Relaxed surfaces of Sc3AlO6 (R3)

Miller indices refer to the conventional cell with roughly a = 5.2 Å, c = 13.7 Å. A slab's termination, or an adsorbate's site, needn't be the most stable one. Unless it was free, the lattice is the bulk crystal's, which may come from another functional.

A (01-12) slab (2 Al, 12 O and 6 Sc atoms), relaxed in RPBE with the first 10 atoms held:
20
Lattice="5.2685 0 0 0 5.6005 0 0 0 21.1224" pbc="T T F"
Sc 2.634 1.16 9.43
Sc 0 3.898 9.39
O 3.351 4.656 9.671
O 4.569 1.843 9.841
O 1.689 0.912 11.281
O 0.806 3.611 11.287
Al 0 1.787 11.647
Sc 2.634 4.5 11.591
O 4.279 0.254 12.298
O 3.745 2.937 12.329
O 3.498 0.369 7.503
O 4.224 3.268 7.575
Sc 5.109 1.44 7.753
Al 2.739 4.285 7.995
O 1.626 2.753 8.433
O 1.129 5.411 8.435
Sc 2.494 1.373 13.125
Sc 0.121 4.193 13.152
O 0.757 2.254 13.488
O 1.879 5.05 13.55

A (01-12) slab (2 Al, 12 O and 6 Sc atoms), relaxed in RPBE with the first 10 atoms held:
20
Lattice="5.2685 0 0 0 5.6005 0 0 0 21.1224" pbc="T T F"
O 1.879 5.05 6.323
O 0.757 2.254 6.385
Sc 2.494 1.373 6.747
Sc 0.121 4.193 6.72
O 3.745 2.937 7.543
O 4.279 0.254 7.575
Al 0 1.787 8.225
Sc 2.634 4.5 8.282
O 1.689 0.912 8.591
O 0.806 3.611 8.586
O 4.61 1.811 10.063
O 3.384 4.662 10.138
Sc 2.613 1.198 10.519
Sc 0.042 3.944 10.568
O 1.649 2.791 11.494
O 1.175 5.443 11.488
Al 2.778 4.31 11.851
Sc 5.124 1.461 12.11
O 4.249 3.3 12.306
O 3.53 0.375 12.362

A (01-12) slab with H added as an adsorbate (2 Al, 1 H, 12 O and 6 Sc atoms, net moment 1 μB), relaxed in RPBE with the first 10 atoms held:
21
Lattice="5.2685 0 0 0 5.6005 0 0 0 21.1224" pbc="T T F"
O 3.498 0.369 6.253
O 4.224 3.268 6.325
Sc 5.109 1.44 6.503
Al 2.739 4.285 6.745
O 1.626 2.753 7.183
O 1.129 5.411 7.185
Sc 0 3.898 8.14
Sc 2.634 1.16 8.18
O 3.351 4.656 8.421
O 4.569 1.843 8.591
O 1.723 0.96 10.043
O 0.826 3.543 10.097
Al 0.006 1.75 10.321
Sc 2.672 4.437 10.386
O 4.357 0.235 11.034
O 3.832 2.887 11.212
Sc 2.701 1.285 12.043
Sc 0.095 4.275 12.039
O 1.913 5.017 12.25
O 0.896 2.264 12.612
H 0.29 1.711 13.16

A (01-12) slab with H added as an adsorbate (2 Al, 1 H, 12 O and 6 Sc atoms, net moment 0.9 μB), relaxed in RPBE with the first 10 atoms held:
21
Lattice="5.2685 0 0 0 5.6005 0 0 0 21.1224" pbc="T T F"
O 1.879 5.05 6.323
O 0.757 2.254 6.385
Sc 2.494 1.373 6.747
Sc 0.121 4.193 6.72
O 3.745 2.937 7.543
O 4.279 0.254 7.575
Al 0 1.787 8.225
Sc 2.634 4.5 8.282
O 1.689 0.912 8.591
O 0.806 3.611 8.586
O 4.545 1.885 10.02
O 3.356 4.588 10.191
Sc 2.683 1.187 10.543
Sc 0.019 3.806 10.492
O 1.627 2.738 11.544
O 1.096 5.354 11.485
Al 2.648 4.324 11.893
O 3.49 0.354 12.365
Sc 5.256 1.228 12.437
O 4.171 3.313 12.549
H 4.607 3.857 13.238

A (01-12) slab with H added as an adsorbate (2 Al, 1 H, 12 O and 6 Sc atoms, net moment 1 μB), relaxed in RPBE with the first 10 atoms held:
21
Lattice="5.2685 0 0 0 5.6005 0 0 0 21.1224" pbc="T T F"
O 1.879 5.05 6.323
O 0.757 2.254 6.385
Sc 2.494 1.373 6.747
Sc 0.121 4.193 6.72
O 3.745 2.937 7.543
O 4.279 0.254 7.575
Al 0 1.787 8.225
Sc 2.634 4.5 8.282
O 1.689 0.912 8.591
O 0.806 3.611 8.586
O 4.609 1.819 10.062
O 3.367 4.639 10.152
Sc 2.629 1.19 10.519
Sc 0.036 3.946 10.546
O 1.631 2.774 11.452
O 1.162 5.436 11.486
Al 2.747 4.31 11.901
Sc 5.158 1.441 12.103
O 3.536 0.403 12.326
O 4.261 3.296 12.327
H 2.891 3.756 13.693

A (01-12) slab (2 Al, 12 O and 6 Sc atoms), relaxed in RPBE with the first 10 atoms held:
20
Lattice="5.2685 0 0 0 5.6005 0 0 0 21.1224" pbc="T T F"
O 3.498 0.369 6.253
O 4.224 3.268 6.325
Sc 5.109 1.44 6.503
Al 2.739 4.285 6.745
O 1.626 2.753 7.183
O 1.129 5.411 7.185
Sc 0 3.898 8.14
Sc 2.634 1.16 8.18
O 3.351 4.656 8.421
O 4.569 1.843 8.591
O 1.664 0.941 10.024
O 0.815 3.635 10.045
Al 5.203 1.717 10.435
Sc 2.716 4.452 10.374
O 4.272 0.194 11.103
O 3.732 2.863 11.142
Sc 2.448 1.335 11.89
Sc 0.167 4.144 11.913
O 0.726 2.205 12.269
O 1.904 5.005 12.314
